Relaxed structures from a DFT study of these cases:
- the reaction C6H5FN* + H* → FC6H4NH2 at a full inhibitor layer of FC6H4NH2 (bound by FC6H4NH2 + OH* → C6H5NF* + H2O; 3.6 per nm²) on amorphous Al2O3 with 7.2 OH per nm²
- the reaction FC6H4NH2* → FC6H4NH2 at a full inhibitor layer of FC6H4NH2 (bound by FC6H4NH2 + OH* → C6H5NF* + H2O; 3.6 per nm²) on amorphous Al2O3 with 7.2 OH per nm²

They can include metastable forms and reference structures, such as a clean host or a free molecule. Learned potentials proposed many of the starting structures, and made any amorphous part.

A slab (Al36C24F4H30N4O57), relaxed in r2SCAN+rVV10 with the first 52 atoms held:
155
Lattice="10.3634 0 0 -0.0736 10.699 0 0 0 32.5" pbc="T T F"
H 0.559 4.656 6
H 9.607 0.713 6.199
H 5.632 10.403 6.731
O 0.467 5.129 6.829
O 9.748 10.666 6.761
H 9.216 6.821 7.071
O 5.081 10.394 7.52
H 5.85 3.325 7.611
H 1.074 0.032 7.696
O 8.667 6.339 7.703
O 9.895 2.857 7.856
O 7.309 9.059 7.923
O 7.394 1.112 8.008
O 5.21 2.731 8.013
O 2.407 3.369 8.13
Al 9.449 4.684 8.081
Al 1.776 5.05 8.104
O 2.843 6.349 8.106
Al 8.641 10.293 8.097
O 1.708 0.529 8.281
Al 1.059 2.227 8.485
Al 5.694 1.061 8.626
O 7.882 4.029 8.639
O 9.609 8.793 8.656
Al 8.473 2.212 8.85
Al 5.698 9.097 8.78
Al 8.071 7.672 8.858
O 3.776 9.044 9.201
Al 3.864 3.176 9.336
O 0.419 4.942 9.326
O 9.387 0.712 9.424
Al 3.141 7.388 9.432
O 4.031 1.361 9.509
O 6.329 7.542 9.528
Al 2.936 10.63 9.5
O 5.972 10.427 9.972
Al 6.879 4.149 10.114
O 0.801 2.328 10.245
O 5.134 4.168 10.174
Al 10.305 8.272 10.16
O 1.593 7.613 10.329
O 9.011 7.104 10.36
O 7.605 2.534 10.503
O 2.728 4.054 10.619
Al 0.226 0.58 10.739
O 4.096 6.629 10.674
Al 0.954 4.024 10.781
O 1.936 10.629 10.955
O 7.274 5.504 11.122
Al 5.875 6.843 11.183
O 9.971 9.604 11.252
Al 4.009 4.947 11.604
Al 5.885 10.096 11.635
Al 8.898 5.958 11.733
O 10.055 4.554 11.938
Al 8.024 1.831 12.084
Al 1.97 7.19 12.061
O 9.723 1.29 12.2
O 6.411 8.46 12.198
O 6.868 0.566 12.579
O 5.26 5.975 12.615
O 0.258 7.389 12.628
Al 2.556 10.395 12.649
O 4.415 10.531 12.57
O 4.565 3.562 12.738
O 2.534 5.655 12.704
O 2.774 8.544 12.864
Al 10.13 9.091 12.897
O 7.63 3.104 13.196
O 2.316 1.412 13.265
O 8.614 5.934 13.532
O 0.916 10.206 13.524
Al 0.383 1.191 13.696
Al 3.53 2.542 13.702
Al 6.034 3.378 13.804
Al 9.699 4.359 13.803
Al 7.137 8.52 13.874
Al 5.527 0.334 13.954
O 8.879 8.625 14.017
O 0.196 2.859 14.304
Al 5.207 6.198 14.311
O 5.063 1.923 14.492
O 0.535 5.467 14.534
Al 2.277 5.463 14.58
Al 10.106 7.067 14.575
Al 2.782 8.3 14.637
H 1.626 3.323 14.655
O 2.587 3.676 14.653
O 6.561 7.179 14.808
O 6.628 10 14.796
O 6.061 4.748 14.925
O 3.627 6.702 14.891
O 9.455 0.804 14.968
Al 7.691 5.64 15.121
O 3.713 9.783 15.068
O 1.205 7.9 15.173
O 8.68 4.157 15.366
Al 8.081 0.02 15.717
Al 9.27 2.513 15.707
H 3.508 10.194 15.916
N 8.877 6.793 16.141
O 7.571 1.706 16.16
H 1.043 0.31 16.327
H 8.496 7.739 16.276
N 2.164 5.218 16.704
H 6.943 2.027 16.811
H 1.397 4.549 16.806
H 5.819 9.117 17.019
H 1.833 6.091 17.109
N 8.425 9.67 17.134
H 2.8 2.669 17.161
N 10.267 2.583 17.267
C 1.184 0.499 17.386
C 3.326 4.738 17.387
C 9.412 6.459 17.431
H 0.493 8.028 17.393
H 9.385 9.786 17.443
C 3.541 3.37 17.522
H 2.228 9.372 17.681
H 8.051 4.842 17.802
H 4.099 6.703 17.783
H 9.966 3.328 17.887
C 4.264 5.637 17.885
C 0.603 1.636 17.987
C 0.069 7.232 17.991
C 6.236 9.081 18.022
C 4.689 2.898 18.145
C 1.823 10.268 18.142
C 8.859 5.441 18.204
C 7.603 9.34 18.21
H 4.852 1.836 18.294
C 5.414 5.183 18.518
C 5.605 3.817 18.624
H 6.133 5.879 18.933
H 4.359 8.58 18.972
C 5.418 8.755 19.097
F 6.727 3.35 19.226
C 0.546 6.985 19.274
C 0.803 1.794 19.375
C 9.314 5.181 19.492
C 8.119 9.243 19.512
C 1.968 10.46 19.502
H 1.332 7.586 19.716
H 9.171 9.452 19.679
H 0.385 2.667 19.865
C -0.022 5.954 20.001
C 1.508 0.873 20.129
H 8.862 4.407 20.099
F 2.623 9.534 20.244
C 5.967 8.655 20.361
C 7.312 8.892 20.584
H 1.641 1.005 21.195
F 0.425 5.704 21.244
F 5.174 8.317 21.4
H 7.714 8.813 21.586

A slab (Al36C18F3H24N3O57), relaxed in r2SCAN+rVV10 with the first 52 atoms held:
141
Lattice="10.3634 0 0 -0.0736 10.699 0 0 0 32.5" pbc="T T F"
H 0.559 4.656 6
H 9.607 0.713 6.199
H 5.632 10.403 6.731
O 0.467 5.129 6.829
O 9.748 10.666 6.761
H 9.216 6.821 7.071
O 5.081 10.394 7.52
H 5.85 3.325 7.611
H 1.074 0.032 7.696
O 8.667 6.339 7.703
O 9.895 2.857 7.856
O 7.309 9.059 7.923
O 7.394 1.112 8.008
O 5.21 2.731 8.013
O 2.407 3.369 8.13
Al 9.449 4.684 8.081
Al 1.776 5.05 8.104
O 2.843 6.349 8.106
Al 8.641 10.293 8.097
O 1.708 0.529 8.281
Al 1.059 2.227 8.485
Al 5.694 1.061 8.626
O 7.882 4.029 8.639
O 9.609 8.793 8.656
Al 8.473 2.212 8.85
Al 5.698 9.097 8.78
Al 8.071 7.672 8.858
O 3.776 9.044 9.201
Al 3.864 3.176 9.336
O 0.419 4.942 9.326
O 9.387 0.712 9.424
Al 3.141 7.388 9.432
O 4.031 1.361 9.509
O 6.329 7.542 9.528
Al 2.936 10.63 9.5
O 5.972 10.427 9.972
Al 6.879 4.149 10.114
O 0.801 2.328 10.245
O 5.134 4.168 10.174
Al 10.305 8.272 10.16
O 1.593 7.613 10.329
O 9.011 7.104 10.36
O 7.605 2.534 10.503
O 2.728 4.054 10.619
Al 0.226 0.58 10.739
O 4.096 6.629 10.674
Al 0.954 4.024 10.781
O 1.936 10.629 10.955
O 7.274 5.504 11.122
Al 5.875 6.843 11.183
O 9.971 9.604 11.252
Al 4.009 4.947 11.604
Al 5.871 10.094 11.637
Al 8.906 5.96 11.743
O 10.076 4.561 11.959
Al 1.953 7.232 12.042
Al 8.009 1.835 12.09
O 9.715 1.308 12.196
O 6.401 8.458 12.198
O 6.856 0.563 12.578
O 2.495 5.652 12.605
O 5.235 5.982 12.626
O 0.254 7.388 12.621
O 4.405 10.531 12.584
Al 2.549 10.415 12.665
O 4.481 3.605 12.818
O 2.767 8.541 12.892
Al 10.124 9.09 12.906
O 7.561 3.105 13.177
O 2.31 1.439 13.307
O 8.63 5.925 13.542
O 0.902 10.231 13.504
Al 0.364 1.211 13.705
Al 3.493 2.563 13.816
Al 5.996 3.382 13.827
Al 9.73 4.374 13.838
Al 7.123 8.525 13.88
Al 5.529 0.344 13.957
O 8.868 8.606 14.018
O 0.212 2.873 14.326
Al 5.174 6.195 14.328
Al 2.274 5.439 14.351
O 5.047 1.925 14.517
O 0.575 5.496 14.59
Al 10.083 7.091 14.634
Al 2.736 8.303 14.673
O 2.605 3.741 14.841
O 6.533 7.176 14.795
O 6.622 10.006 14.8
O 9.405 0.818 14.941
H 1.661 3.372 14.918
O 6.034 4.753 14.949
O 3.536 6.625 14.9
Al 7.676 5.625 15.109
O 3.705 9.745 15.103
O 1.139 7.992 15.177
O 8.668 4.141 15.346
Al 8.071 0.014 15.749
Al 9.27 2.509 15.737
H 3.502 10.135 15.965
N 8.868 6.735 16.149
O 7.564 1.698 16.211
H 0.777 0.12 16.282
H 8.48 7.66 16.369
H 5.855 8.85 16.842
H 7.046 1.958 16.974
N 8.396 9.63 17.141
H 0.98 6.901 17.188
C 1.106 0.364 17.285
N 10.301 2.52 17.256
C 9.335 6.203 17.408
H 1.965 9.135 17.528
H 9.343 9.747 17.49
H 10.204 3.35 17.83
C 0.287 6.377 17.835
C 6.258 8.679 17.834
C 0.73 1.584 17.889
H 7.395 5.446 17.946
C 1.768 10.102 17.98
C 7.578 9.061 18.121
C 8.434 5.551 18.249
H 4.449 7.76 18.575
C 5.47 8.051 18.79
C 0.697 5.911 19.08
C 1.197 1.804 19.203
C 2.175 10.359 19.274
H 1.712 6.05 19.432
C 8.072 8.806 19.409
C 8.824 5.077 19.494
H 0.94 2.733 19.7
H 9.09 9.094 19.652
C 1.945 0.862 19.889
C 10.137 5.271 19.886
C 6 7.802 20.041
F 2.861 9.412 19.957
H 8.128 4.584 20.159
C 7.291 8.177 20.368
H 2.275 1.048 20.904
F 5.241 7.171 20.964
F 0.165 4.816 21.092
H 7.677 7.971 21.358

A slab (Al36C18F3H24N3O57), relaxed in r2SCAN+rVV10 with the first 52 atoms held:
141
Lattice="10.3634 0 0 -0.0736 10.699 0 0 0 32.5" pbc="T T F"
H 0.559 4.656 6
H 9.607 0.713 6.199
H 5.632 10.403 6.731
O 0.467 5.129 6.829
O 9.748 10.666 6.761
H 9.216 6.821 7.071
O 5.081 10.394 7.52
H 5.85 3.325 7.611
H 1.074 0.032 7.696
O 8.667 6.339 7.703
O 9.895 2.857 7.856
O 7.309 9.059 7.923
O 7.394 1.112 8.008
O 5.21 2.731 8.013
O 2.407 3.369 8.13
Al 9.449 4.684 8.081
Al 1.776 5.05 8.104
O 2.843 6.349 8.106
Al 8.641 10.293 8.097
O 1.708 0.529 8.281
Al 1.059 2.227 8.485
Al 5.694 1.061 8.626
O 7.882 4.029 8.639
O 9.609 8.793 8.656
Al 8.473 2.212 8.85
Al 5.698 9.097 8.78
Al 8.071 7.672 8.858
O 3.776 9.044 9.201
Al 3.864 3.176 9.336
O 0.419 4.942 9.326
O 9.387 0.712 9.424
Al 3.141 7.388 9.432
O 4.031 1.361 9.509
O 6.329 7.542 9.528
Al 2.936 10.63 9.5
O 5.972 10.427 9.972
Al 6.879 4.149 10.114
O 0.801 2.328 10.245
O 5.134 4.168 10.174
Al 10.305 8.272 10.16
O 1.593 7.613 10.329
O 9.011 7.104 10.36
O 7.605 2.534 10.503
O 2.728 4.054 10.619
Al 0.226 0.58 10.739
O 4.096 6.629 10.674
Al 0.954 4.024 10.781
O 1.936 10.629 10.955
O 7.274 5.504 11.122
Al 5.875 6.843 11.183
O 9.971 9.604 11.252
Al 4.009 4.947 11.604
Al 5.851 10.083 11.636
Al 8.89 5.959 11.72
O 10.128 4.65 11.948
Al 8.006 1.725 12.052
Al 2.005 7.223 12.086
O 9.718 1.267 12.179
O 6.392 8.444 12.203
O 4.38 10.556 12.544
O 6.887 0.479 12.553
O 5.271 5.954 12.605
Al 2.54 10.459 12.627
O 4.594 3.49 12.679
O 2.563 5.673 12.709
O 0.336 7.486 12.732
O 2.792 8.603 12.878
Al 10.132 9.166 12.909
O 2.303 1.49 13.274
O 7.619 2.824 13.413
O 8.685 5.982 13.503
O 0.927 10.275 13.522
Al 0.429 1.269 13.68
Al 3.488 2.636 13.793
Al 5.958 3.316 13.821
Al 9.945 4.58 13.842
Al 7.159 8.559 13.863
Al 5.365 0.231 14.041
O 0.025 2.918 14.133
O 8.902 8.7 14.058
Al 5.242 6.186 14.299
O 5.035 1.878 14.518
Al 2.431 5.431 14.632
Al 2.851 8.364 14.641
O 0.69 5.644 14.658
Al 10.255 7.248 14.66
O 2.973 3.84 14.847
O 6.607 7.187 14.786
O 6.627 10.014 14.799
O 9.37 0.848 14.891
Al 8.732 2.576 14.907
O 6.145 4.741 14.862
O 3.693 6.79 14.871
Al 7.75 5.716 15.068
O 3.957 9.78 15.052
O 8.747 4.273 15.325
O 1.284 8.137 15.299
Al 8.043 0.074 15.722
H 4.253 9.755 15.975
O 7.508 1.8 16.071
N 8.951 6.871 16.148
H 8.499 7.775 16.308
H 6.779 2.204 16.549
N 2.368 5.519 16.845
H 5.695 0.19 17.074
H 1.543 4.971 17.072
H 2.17 6.478 17.113
N 8.07 9.815 17.266
C 9.588 6.537 17.396
H 2.773 2.998 17.512
C 3.533 5 17.469
H 0.297 8.394 17.494
H 8.748 4.572 17.574
H 4.564 6.889 17.558
C 3.621 3.634 17.732
C 4.624 5.822 17.744
H 8.935 9.53 17.701
C 5.718 10.117 17.831
C 9.383 5.313 18.034
C 0.063 7.473 18.017
C 6.972 9.519 18.06
C 4.787 3.088 18.249
C 5.802 5.286 18.256
H 3.647 10.291 18.435
H 4.864 2.035 18.492
C 5.862 3.926 18.49
H 6.65 5.918 18.486
C 4.603 9.808 18.606
F 7.001 3.388 18.992
C 7.061 8.62 19.139
C 9.997 5.025 19.25
C 0.672 7.207 19.238
H 8.016 8.155 19.359
C 4.739 8.901 19.639
H 9.828 4.079 19.747
H 1.33 7.923 19.714
C 0.45 5.977 19.832
C 5.959 8.317 19.926
F 3.659 8.593 20.393
H 6.037 7.622 20.752
F 1.046 5.699 21.006
